Relaxed structures: I4/mcm Ta2Si(112) on Pm-3m ScPd3(111)

2 cells of Ta2Si(112) on 3 of ScPd3(111), with [3-1-1] along [1-21]; the film is strained by −3.3% and −3.4% in the plane and +2.3% along its normal. The learned potential PET-MAD placed the film on the substrate, for up to three pairs of terminations. DFT then relaxed up to 6 Å on each side of the interface, with the rest of the substrate held and the rest of the film rigid, and the same atoms of each slab alone.

The interface (54 Pd, 18 Sc, 24 Si and 48 Ta atoms), relaxed in r2SCAN+rVV10:
144
Lattice="0 9.714 0 -8.4126 -4.857 0 0 0 38.4" pbc="T T F"
Pd -7.034 -0.817 6.538
Pd -4.192 -0.818 6.537
Pd -1.425 -0.817 6.538
Pd -5.611 1.642 6.536
Pd -0.003 1.642 6.536
Pd -6.997 4.039 6.537
Pd -4.229 4.04 6.538
Pd -1.388 4.039 6.537
Pd -2.807 6.499 6.536
Sc -5.612 -3.234 6.612
Sc -2.808 1.623 6.612
Sc -0.003 6.481 6.612
Pd -7.014 -4.045 8.799
Pd -5.612 -1.614 8.799
Sc -2.81 -1.618 8.77
Pd -7.01 0.811 8.799
Pd -4.21 0.812 8.799
Pd -1.402 0.811 8.799
Sc -5.614 3.239 8.77
Pd -2.808 3.243 8.799
Sc -0.006 3.239 8.77
Pd -4.206 5.668 8.799
Pd -1.406 5.669 8.799
Pd -0.004 8.1 8.799
Pd -7.011 -2.429 11.076
Pd -4.206 -2.429 11.076
Sc -5.608 0 11.076
Pd -2.804 0 11.076
Sc 0 0 11.076
Pd -7.011 2.428 11.076
Pd -4.206 2.428 11.076
Pd -1.402 2.429 11.076
Pd -5.608 4.857 11.076
Sc -2.804 4.857 11.076
Pd 0 4.857 11.076
Pd -1.402 7.286 11.076
Sc -5.608 -3.238 13.366
Pd -7.011 -0.81 13.366
Pd -4.206 -0.81 13.366
Pd -1.402 -0.81 13.366
Pd -5.608 1.619 13.366
Sc -2.804 1.619 13.366
Pd 0 1.619 13.366
Pd -7.011 4.048 13.366
Pd -4.206 4.048 13.366
Pd -1.402 4.048 13.366
Pd -2.804 6.476 13.366
Sc 0 6.476 13.366
Pd -7.014 0.821 15.629
Pd -1.415 0.803 15.626
Sc -5.591 3.209 15.587
Sc -0.001 3.239 15.634
Sc -2.772 8.091 15.591
Pd -7.002 -4.021 15.666
Pd -5.626 -1.64 15.667
Pd -4.175 0.797 15.652
Pd -8.386 3.216 15.654
Pd -2.809 3.254 15.666
Pd -4.206 5.665 15.714
Pd -1.419 5.663 15.668
Sc -5.593 0.028 17.722
Sc -0.016 9.69 17.721
Pd -4.219 -2.345 17.926
Pd -8.395 0.125 17.907
Pd -1.5 2.344 17.9
Pd -5.691 4.82 17.919
Pd -4.229 2.402 17.977
Sc -2.813 4.86 17.999
Pd -1.391 7.319 17.982
Pd -2.757 -0.001 18.109
Pd -6.988 2.385 18.108
Pd -7.066 -2.386 18.31
Ta -0.732 3.643 19.964
Ta -4.976 6.091 20.013
Si -3.016 2.544 20.121
Si -0.926 6.169 20.118
Si -5.132 -1.105 20.233
Si -7.234 4.962 20.243
Ta -6.867 0.744 20.432
Ta -1.29 0.687 20.432
Ta -5.487 3.112 20.358
Ta -2.654 8.024 20.36
Ta -2.956 4.925 21.227
Ta -7.183 -2.351 21.259
Ta -4.025 0.706 21.721
Ta -8.252 3.098 21.724
Si -8.299 -4.202 22.626
Ta -4.442 -2.334 22.619
Si -6.138 -0.459 22.627
Ta -1.621 2.551 22.625
Si -4.092 3.1 22.602
Ta -5.825 4.982 22.626
Ta -0.235 4.955 22.619
Si -1.946 6.819 22.606
Ta -2.05 -0.46 23.318
Ta -6.251 1.976 23.317
Ta -7.212 -2.338 24.116
Ta -2.999 4.944 24.112
Si -7.237 0.112 24.831
Si -0.94 1.327 24.843
Ta -3.404 1.9 24.839
Si -5.142 3.756 24.843
Ta -7.608 4.328 24.847
Ta -0.553 6.816 24.846
Si -3.03 7.394 24.831
Ta -4.759 -0.472 24.852
Ta -0.98 3.803 25.588
Ta -5.186 6.231 25.588
Ta -1.97 -0.524 26.344
Ta -6.176 1.905 26.344
Ta -7.918 -3.474 27.053
Si -4.09 -1.704 27.073
Ta -6.581 -1.159 27.051
Si -8.296 0.725 27.073
Si -1.993 1.928 27.061
Ta -3.712 3.811 27.053
Si -6.199 4.356 27.061
Ta -2.374 6.127 27.051
Ta -4.146 0.751 27.762
Ta -8.352 3.18 27.762
Ta -0.837 3.694 28.54
Ta -5.043 6.122 28.54
Si -5.158 -1.119 29.234
Si -3.035 2.562 29.24
Si -7.242 4.99 29.24
Si -0.952 6.166 29.234
Ta -6.861 0.734 29.286
Ta -1.289 0.677 29.287
Ta -5.495 3.106 29.287
Ta -2.655 8.02 29.286
Ta -7.249 -2.314 30.124
Ta -3.042 4.972 30.124
Ta -4.053 0.691 30.71
Ta -8.26 3.12 30.71
Ta -4.364 -2.398 31.323
Ta -1.516 2.514 31.322
Ta -5.722 4.943 31.322
Ta -0.158 4.887 31.323
Si -8.194 -4.148 31.755
Si -6.146 -0.58 31.766
Si -3.987 3.137 31.755
Si -1.94 6.705 31.766
Ta -2.003 -0.485 31.925
Ta -6.21 1.944 31.925

The strained slab of I4/mcm Ta2Si(112) alone (24 Si and 48 Ta atoms), relaxed in r2SCAN+rVV10:
72
Lattice="0 9.714 0 -8.4126 -4.857 0 0 0 25.6" pbc="T T F"
Ta -0.792 3.671 6.829
Ta -4.998 6.1 6.829
Si -5.075 -1.1 6.971
Si -3.007 2.481 6.975
Si -7.214 4.909 6.974
Si -0.868 6.185 6.971
Ta -6.853 0.744 7.366
Ta -1.288 0.67 7.368
Ta -5.494 3.099 7.369
Ta -2.647 8.03 7.367
Ta -7.152 -2.37 7.979
Ta -2.946 4.915 7.979
Ta -3.996 0.663 8.583
Ta -8.202 3.092 8.583
Ta -4.398 -2.36 9.434
Ta -1.579 2.526 9.44
Ta -0.192 4.926 9.434
Ta -5.785 4.954 9.439
Si -8.244 -4.205 9.465
Si -6.108 -0.509 9.466
Si -4.037 3.08 9.465
Si -1.902 6.777 9.466
Ta -2.003 -0.485 10.186
Ta -6.209 1.943 10.186
Ta -7.169 -2.365 10.94
Ta -2.963 4.921 10.94
Ta -4.718 -0.498 11.688
Si -7.201 0.078 11.668
Si -0.894 1.308 11.679
Ta -3.362 1.874 11.683
Si -5.101 3.737 11.679
Ta -7.568 4.302 11.683
Ta -0.512 6.788 11.688
Si -2.994 7.364 11.668
Ta -0.94 3.777 12.426
Ta -5.147 6.206 12.426
Ta -1.93 -0.55 13.183
Ta -6.136 1.879 13.183
Ta -7.878 -3.5 13.892
Si -4.05 -1.73 13.911
Ta -6.541 -1.184 13.889
Si -8.256 0.699 13.911
Si -1.953 1.902 13.9
Ta -3.672 3.785 13.892
Si -6.16 4.331 13.9
Ta -2.335 6.101 13.889
Ta -4.106 0.726 14.6
Ta -8.313 3.154 14.6
Ta -0.797 3.668 15.379
Ta -5.004 6.096 15.379
Si -5.119 -1.145 16.072
Ta -6.822 0.709 16.125
Ta -1.249 0.652 16.125
Si -2.996 2.536 16.078
Ta -5.456 3.08 16.125
Si -7.202 4.965 16.078
Si -0.912 6.141 16.072
Ta -2.615 7.994 16.125
Ta -7.209 -2.34 16.962
Ta -3.003 4.946 16.962
Ta -4.014 0.666 17.549
Ta -8.22 3.094 17.549
Ta -4.325 -2.424 18.162
Ta -1.476 2.489 18.16
Ta -5.682 4.917 18.16
Ta -0.119 4.861 18.162
Si -8.154 -4.174 18.593
Si -6.106 -0.606 18.605
Si -3.948 3.112 18.593
Si -1.9 6.679 18.605
Ta -1.964 -0.511 18.764
Ta -6.17 1.918 18.764

The interface (54 Pd, 18 Sc, 24 Si and 48 Ta atoms), relaxed in r2SCAN+rVV10:
144
Lattice="0 9.714 0 -8.4126 -4.857 0 0 0 40.32" pbc="T T F"
Sc -5.612 -3.234 7.326
Pd -7.034 -0.817 7.253
Pd -4.192 -0.818 7.251
Pd -1.425 -0.817 7.253
Pd -5.611 1.642 7.251
Sc -2.808 1.623 7.326
Pd -0.003 1.642 7.251
Pd -6.997 4.039 7.251
Pd -4.229 4.04 7.253
Pd -1.388 4.039 7.251
Pd -2.807 6.499 7.251
Sc -0.003 6.481 7.326
Pd -7.014 -4.045 9.514
Pd -5.612 -1.614 9.514
Sc -2.81 -1.618 9.485
Pd -7.01 0.811 9.514
Pd -4.21 0.812 9.514
Pd -1.402 0.811 9.514
Sc -5.614 3.239 9.485
Pd -2.808 3.243 9.514
Sc -0.006 3.239 9.485
Pd -4.206 5.668 9.514
Pd -1.406 5.669 9.514
Pd -0.004 8.1 9.514
Pd -7.011 -2.429 11.791
Pd -4.206 -2.429 11.791
Sc -5.608 0 11.791
Pd -2.804 0 11.791
Sc 0 0 11.791
Pd -7.011 2.428 11.791
Pd -4.206 2.428 11.791
Pd -1.402 2.429 11.791
Pd -5.608 4.857 11.791
Sc -2.804 4.857 11.791
Pd 0 4.857 11.791
Pd -1.402 7.286 11.791
Sc -5.608 -3.238 14.081
Pd -7.011 -0.81 14.081
Pd -4.206 -0.81 14.081
Pd -1.402 -0.81 14.081
Pd -5.608 1.619 14.081
Sc -2.804 1.619 14.081
Pd 0 1.619 14.081
Pd -7.011 4.048 14.081
Pd -4.206 4.048 14.081
Pd -1.402 4.048 14.081
Pd -2.804 6.476 14.081
Sc 0 6.476 14.081
Sc -8.392 -1.625 16.338
Sc -2.812 -1.624 16.331
Pd -1.41 0.806 16.325
Pd -1.375 5.666 16.327
Pd -6.973 0.803 16.405
Pd -4.225 0.802 16.404
Pd -8.369 3.194 16.36
Pd -2.831 3.194 16.362
Sc -5.6 3.254 16.386
Pd -6.971 5.687 16.353
Pd -4.226 5.685 16.355
Pd -5.601 -1.631 16.476
Sc -8.39 4.862 18.343
Sc -2.807 4.858 18.345
Pd -2.767 -0.009 18.625
Pd -0.03 4.842 18.63
Sc -5.602 -0.06 18.67
Pd -1.46 2.432 18.691
Pd -1.342 7.296 18.688
Pd -6.958 -2.559 18.803
Pd -6.98 2.39 18.775
Pd -4.237 2.392 18.777
Pd -4.259 7.143 18.802
Pd -5.606 4.619 20.065
Si -7.574 0.881 20.719
Si -3.639 0.884 20.72
Si -7.58 -3.931 20.778
Si -3.627 5.783 20.77
Ta -2.719 -1.507 20.871
Ta -0.073 3.345 20.882
Ta -2.771 3.353 20.935
Ta -0.017 8.205 20.932
Ta -5.607 2.34 21.528
Ta -5.605 -2.428 21.553
Ta -1.401 0.9 22.124
Ta -1.4 5.751 22.129
Si -7.725 -2.743 23.018
Ta -6.981 -0.309 23.036
Ta -4.228 -0.307 23.037
Si -7.721 2.109 23.031
Si -3.486 2.111 23.026
Si -3.477 6.976 23.008
Ta -6.969 4.543 23.071
Ta -4.238 4.55 23.07
Ta -1.394 3.436 23.747
Ta -1.399 8.296 23.744
Ta -5.596 -2.746 24.492
Ta -5.6 2.102 24.507
Si -7.692 -1.502 25.248
Ta -2.758 0.932 25.224
Ta -0.02 0.929 25.242
Ta -2.771 5.791 25.224
Ta -0.031 5.782 25.24
Si -3.507 -1.493 25.261
Si -7.697 3.349 25.254
Si -3.506 3.358 25.267
Ta -5.618 -0.216 26.001
Ta -5.618 4.641 26.001
Ta -1.376 3.334 26.757
Ta -1.376 8.191 26.757
Ta -6.965 -2.666 27.492
Si -3.486 -0.27 27.481
Si -7.714 -0.244 27.506
Ta -6.965 2.191 27.492
Ta -4.231 2.153 27.494
Si -7.714 4.613 27.506
Si -3.486 4.587 27.481
Ta -4.231 7.01 27.494
Ta -1.4 1.019 28.189
Ta -1.4 5.876 28.189
Ta -5.599 -0.363 28.993
Ta -5.599 4.494 28.993
Si -7.663 -3.922 29.702
Ta -2.764 -1.512 29.704
Si -7.663 0.936 29.702
Si -3.537 0.928 29.705
Ta -2.764 3.345 29.704
Ta -0.021 3.353 29.703
Si -3.537 5.785 29.705
Ta -0.021 8.21 29.703
Ta -5.6 -2.644 30.478
Ta -5.6 2.213 30.478
Ta -1.393 0.877 31.074
Ta -1.393 5.734 31.074
Ta -6.976 -0.332 31.925
Ta -4.229 -0.337 31.923
Ta -6.976 4.525 31.925
Ta -4.229 4.52 31.923
Si -7.805 -2.759 32.045
Si -7.805 2.098 32.045
Si -3.395 2.09 32.05
Si -3.395 6.947 32.05
Ta -1.397 3.54 32.412
Ta -1.397 8.398 32.412
Ta -5.601 -2.708 33.16
Ta -5.601 2.149 33.16

The strained slab of I4/mcm Ta2Si(112) alone (24 Si and 48 Ta atoms), relaxed in r2SCAN+rVV10:
72
Lattice="0 9.714 0 -8.4126 -4.857 0 0 0 25.6" pbc="T T F"
Si -7.596 -4.008 6.532
Si -7.596 0.849 6.532
Si -3.62 0.832 6.519
Si -3.62 5.689 6.519
Ta -2.741 -1.579 6.803
Ta -2.741 3.278 6.803
Ta -0.063 3.291 6.826
Ta -0.063 8.148 6.826
Ta -5.601 -2.655 7.508
Ta -5.601 2.202 7.508
Ta -1.401 0.802 7.933
Ta -1.401 5.659 7.933
Si -7.745 -2.879 8.893
Ta -6.982 -0.442 8.862
Ta -4.213 -0.433 8.853
Si -7.745 1.978 8.893
Si -3.454 1.985 8.887
Ta -6.982 4.415 8.862
Ta -4.213 4.424 8.853
Si -3.454 6.842 8.887
Ta -1.393 3.347 9.601
Ta -1.393 8.204 9.601
Ta -5.596 -2.877 10.34
Ta -5.596 1.98 10.34
Si -7.69 -1.623 11.094
Si -3.509 -1.613 11.104
Ta -2.772 0.812 11.08
Ta -0.025 0.807 11.086
Si -7.69 3.234 11.094
Si -3.509 3.244 11.104
Ta -2.772 5.669 11.08
Ta -0.025 5.664 11.086
Ta -5.617 -0.342 11.841
Ta -5.617 4.515 11.841
Ta -1.375 3.209 12.597
Ta -1.375 8.066 12.597
Ta -6.964 -2.792 13.332
Si -7.713 -0.37 13.346
Si -3.485 -0.396 13.321
Ta -4.23 2.027 13.334
Ta -6.964 2.065 13.332
Si -7.713 4.487 13.346
Si -3.485 4.461 13.321
Ta -4.23 6.884 13.334
Ta -1.399 0.893 14.029
Ta -1.399 5.75 14.029
Ta -5.598 -0.489 14.833
Ta -5.598 4.368 14.833
Si -7.662 -4.047 15.542
Si -7.662 0.81 15.542
Si -3.536 0.802 15.545
Ta -2.763 3.22 15.544
Ta -0.019 3.227 15.543
Si -3.536 5.659 15.545
Ta -2.763 8.076 15.544
Ta -0.019 8.084 15.543
Ta -5.599 -2.77 16.318
Ta -5.599 2.087 16.318
Ta -1.392 0.751 16.914
Ta -1.392 5.608 16.914
Ta -6.975 -0.458 17.765
Ta -4.228 -0.463 17.763
Ta -6.975 4.399 17.765
Ta -4.228 4.394 17.763
Si -7.804 -2.885 17.885
Si -7.804 1.972 17.885
Si -3.394 1.964 17.89
Si -3.394 6.821 17.89
Ta -1.396 3.415 18.252
Ta -1.396 8.272 18.252
Ta -5.6 -2.834 19
Ta -5.6 2.023 19

The interface (54 Pd, 18 Sc, 24 Si and 48 Ta atoms), relaxed in r2SCAN+rVV10:
144
Lattice="0 9.714 0 -8.4126 -4.857 0 0 0 40.32" pbc="T T F"
Pd -7.034 -0.817 7.411
Pd -4.192 -0.818 7.409
Pd -1.425 -0.817 7.411
Pd -5.611 1.642 7.409
Pd -0.003 1.642 7.409
Pd -6.997 4.039 7.409
Pd -4.229 4.04 7.411
Pd -1.388 4.039 7.409
Pd -2.807 6.499 7.409
Sc -5.612 -3.234 7.484
Sc -2.808 1.623 7.484
Sc -0.003 6.481 7.484
Sc -2.81 -1.618 9.642
Sc -5.614 3.239 9.642
Sc -0.006 3.239 9.642
Pd -7.014 -4.045 9.671
Pd -5.612 -1.614 9.672
Pd -7.01 0.811 9.671
Pd -4.21 0.812 9.671
Pd -1.402 0.811 9.671
Pd -2.808 3.243 9.672
Pd -4.206 5.668 9.671
Pd -1.406 5.669 9.671
Pd -0.004 8.1 9.672
Pd -7.011 -2.429 11.949
Pd -4.206 -2.429 11.949
Sc -5.608 0 11.949
Pd -2.804 0 11.949
Sc 0 0 11.949
Pd -7.011 2.428 11.949
Pd -4.206 2.428 11.949
Pd -1.402 2.429 11.949
Pd -5.608 4.857 11.949
Sc -2.804 4.857 11.949
Pd 0 4.857 11.949
Pd -1.402 7.286 11.949
Sc -5.608 -3.238 14.238
Pd -7.011 -0.81 14.238
Pd -4.206 -0.81 14.238
Pd -1.402 -0.81 14.238
Pd -5.608 1.619 14.238
Sc -2.804 1.619 14.238
Pd 0 1.619 14.238
Pd -7.011 4.048 14.238
Pd -4.206 4.048 14.238
Pd -1.402 4.048 14.238
Pd -2.804 6.476 14.238
Sc 0 6.476 14.238
Sc -2.795 -1.567 16.382
Sc -5.603 3.294 16.372
Pd -7.003 -4.042 16.526
Pd -4.201 0.724 16.532
Pd -1.404 0.822 16.53
Pd -4.196 5.583 16.53
Pd -0.001 8.099 16.486
Sc -8.407 -1.607 16.597
Pd -5.645 -1.633 16.555
Pd -6.998 0.769 16.588
Pd -2.758 3.223 16.564
Pd -1.399 5.622 16.596
Pd -4.295 2.307 18.596
Pd -6.862 2.596 18.616
Pd -4.127 7.165 18.595
Pd -1.552 7.43 18.641
Sc -0.003 0.17 18.664
Pd -6.696 -2.727 18.917
Pd -1.728 2.116 18.948
Sc -5.636 -0.143 18.963
Pd -8.398 0.478 18.997
Sc -2.766 4.707 18.972
Pd -2.998 -0.265 19.84
Pd -5.413 4.612 19.815
Ta -8.403 -1.566 20.397
Ta -8.395 2.995 20.563
Ta -4.169 2.037 21.09
Ta -4.178 6.896 21.089
Si -6.238 -1.53 21.727
Si -2.143 3.357 21.744
Ta -7.019 -3.947 21.771
Ta -7.011 0.89 21.812
Ta -1.368 0.947 21.77
Si -6.223 3.318 21.794
Ta -1.399 5.779 21.792
Si -2.149 8.209 21.812
Ta -4.229 -0.215 22.585
Ta -4.178 4.638 22.579
Ta -8.396 -1.617 23.297
Ta -8.393 3.268 23.339
Ta -5.576 -2.725 24.047
Si -6.338 -0.311 24.042
Si -2.073 -0.308 24.016
Si -6.312 4.548 24.029
Si -2.053 4.545 24.025
Ta -5.563 2.119 24.068
Ta -2.81 2.131 24.061
Ta -2.82 6.975 24.079
Ta -8.403 -3.907 24.783
Ta -8.405 0.951 24.797
Ta -4.19 -0.342 25.526
Ta -4.182 4.517 25.527
Ta -7.031 -1.519 26.293
Si -6.285 0.915 26.28
Si -2.1 0.94 26.305
Ta -7.031 3.338 26.293
Ta -1.351 3.376 26.291
Si -6.285 5.772 26.28
Si -2.1 5.797 26.305
Ta -1.351 8.233 26.291
Ta -4.211 2.189 27.032
Ta -4.211 7.046 27.032
Ta -8.381 -3.974 27.788
Ta -8.381 0.883 27.788
Si -6.304 -2.724 28.51
Ta -5.533 -0.299 28.504
Ta -2.846 -0.298 28.505
Si -6.304 2.133 28.51
Si -2.076 2.133 28.498
Ta -5.533 4.558 28.504
Ta -2.846 4.559 28.505
Si -2.076 6.99 28.498
Ta -8.398 -1.45 29.228
Ta -8.398 3.407 29.228
Ta -4.189 2.011 29.964
Ta -4.189 6.868 29.964
Ta -7.025 -3.951 30.706
Si -6.264 -1.508 30.688
Ta -7.025 0.906 30.706
Ta -1.353 0.906 30.706
Si -6.264 3.349 30.688
Si -2.117 3.348 30.689
Ta -1.353 5.763 30.706
Si -2.117 8.206 30.689
Ta -4.191 -0.313 31.568
Ta -4.191 4.544 31.568
Ta -8.395 -1.743 32.11
Ta -8.395 3.114 32.11
Ta -5.512 -2.825 32.75
Ta -5.512 2.032 32.75
Ta -2.87 2.027 32.75
Ta -2.87 6.884 32.75
Si -6.393 -0.386 33.024
Si -1.987 -0.39 33.023
Si -6.393 4.471 33.024
Si -1.987 4.467 33.023

The strained slab of I4/mcm Ta2Si(112) alone (24 Si and 48 Ta atoms), relaxed in r2SCAN+rVV10:
72
Lattice="0 9.714 0 -8.4126 -4.857 0 0 0 25.6" pbc="T T F"
Ta -0.001 3.229 6.555
Ta -0.001 8.084 6.555
Ta -4.191 1.825 7.276
Ta -4.191 6.682 7.275
Si -6.207 -1.606 7.62
Si -6.207 3.252 7.62
Si -2.196 3.275 7.649
Si -2.196 8.132 7.648
Ta -7.042 -4.039 7.784
Ta -7.042 0.818 7.784
Ta -1.379 0.846 7.778
Ta -1.38 5.703 7.778
Ta -4.21 -0.394 8.61
Ta -4.21 4.463 8.61
Ta -8.399 -1.719 9.241
Ta -8.399 3.138 9.241
Ta -5.588 -2.814 10.024
Si -6.355 -0.4 10.014
Si -2.055 -0.41 9.998
Ta -5.588 2.044 10.024
Ta -2.825 2.033 10.038
Si -2.055 4.447 9.999
Si -6.355 4.457 10.014
Ta -2.825 6.89 10.038
Ta -0.008 0.861 10.764
Ta -0.008 5.718 10.764
Ta -4.197 -0.443 11.508
Ta -4.197 4.414 11.508
Ta -7.045 -1.619 12.27
Si -6.299 0.814 12.257
Si -2.114 0.84 12.282
Ta -7.045 3.238 12.27
Ta -1.365 3.275 12.268
Si -6.299 5.671 12.257
Si -2.114 5.697 12.282
Ta -1.365 8.133 12.268
Ta -4.225 2.089 13.009
Ta -4.225 6.946 13.009
Ta -8.395 -4.074 13.765
Ta -8.395 0.783 13.765
Si -6.318 -2.825 14.487
Ta -5.547 -0.399 14.481
Ta -2.86 -0.399 14.483
Si -6.318 2.033 14.487
Si -2.09 2.032 14.475
Ta -5.547 4.458 14.481
Ta -2.86 4.458 14.483
Si -2.09 6.889 14.475
Ta 0.001 3.306 15.205
Ta 0.001 8.163 15.205
Ta -4.203 1.91 15.941
Ta -4.203 6.767 15.941
Ta -7.039 -4.051 16.683
Si -6.278 -1.609 16.665
Ta -7.039 0.806 16.683
Ta -1.367 0.805 16.683
Si -6.278 3.248 16.665
Si -2.131 3.248 16.666
Ta -1.367 5.662 16.683
Si -2.131 8.105 16.666
Ta -4.205 -0.413 17.545
Ta -4.205 4.444 17.545
Ta -8.409 -1.843 18.087
Ta -8.409 3.014 18.087
Ta -5.526 -2.926 18.727
Ta -5.526 1.931 18.727
Ta -2.884 1.927 18.727
Ta -2.884 6.784 18.727
Si -6.407 -0.487 19.001
Si -2.001 -0.491 19
Si -6.407 4.37 19.001
Si -2.001 4.367 19
